Relaxed structures from a DFT study of the gas-phase protolysis RuCl4 + CH3OH → Ru(CH3O)Cl3 + HCl

They can include metastable forms and fragments. Learned potentials proposed many of the starting structures.

A free molecule (1 C, 3 Cl, 3 H, 1 O and 1 Ru atoms, singlet), relaxed in ωB97X-D3(BJ):
9
pbc="F F F"
Ru 0.672 0.22 0.998
C -0.877 -0.328 -1.21
H -1.678 -0.988 -1.576
H -1.211 0.72 -1.28
H 0.025 -0.482 -1.825
O -0.63 -0.692 0.152
Cl 0.704 -0.645 3.01
Cl 0.281 2.326 1.417
Cl 2.714 -0.131 0.314

A free molecule (1 C, 3 Cl, 3 H, 1 O and 1 Ru atoms, triplet), relaxed in ωB97X-D3(BJ):
9
pbc="F F F"
Ru -1.152 0.444 0.692
C 1.243 0.006 -0.904
H 0.801 -0.838 -1.457
H 1.821 -0.38 -0.049
H 1.896 0.593 -1.567
O 0.213 0.87 -0.438
Cl -1.87 -1.377 -0.293
Cl -2.95 1.23 1.744
Cl -0.004 -0.548 2.271

A free molecule (1 C, 3 Cl, 3 H, 1 O and 1 Ru atoms, quintet), relaxed in ωB97X-D3(BJ):
9
pbc="F F F"
Ru -0.105 1.331 -0.395
C 0.098 -1.388 0.663
H 1.044 -1.595 0.134
H 0.108 -1.876 1.649
H -0.752 -1.762 0.069
O -0.039 0.007 0.871
Cl 2.007 1.059 -1.079
Cl -2.066 0.686 -1.256
Cl -0.296 3.537 -0.655

The reactants' complex (1 C, 4 Cl, 4 H, 1 O and 1 Ru atoms, singlet), relaxed in ωB97X-D3(BJ):
11
pbc="F F F"
Ru 0.882 1.054 0.651
Cl 0.953 1.7 -1.426
Cl -0.615 1.858 2.022
Cl 1.704 -0.898 1.165
Cl 2.598 2.252 1.369
C -0.812 -1.207 -0.931
H -0.169 -0.913 -1.769
H -0.375 -2.074 -0.415
H -1.818 -1.445 -1.307
O -0.891 -0.068 -0.059
H -1.457 -0.257 0.701
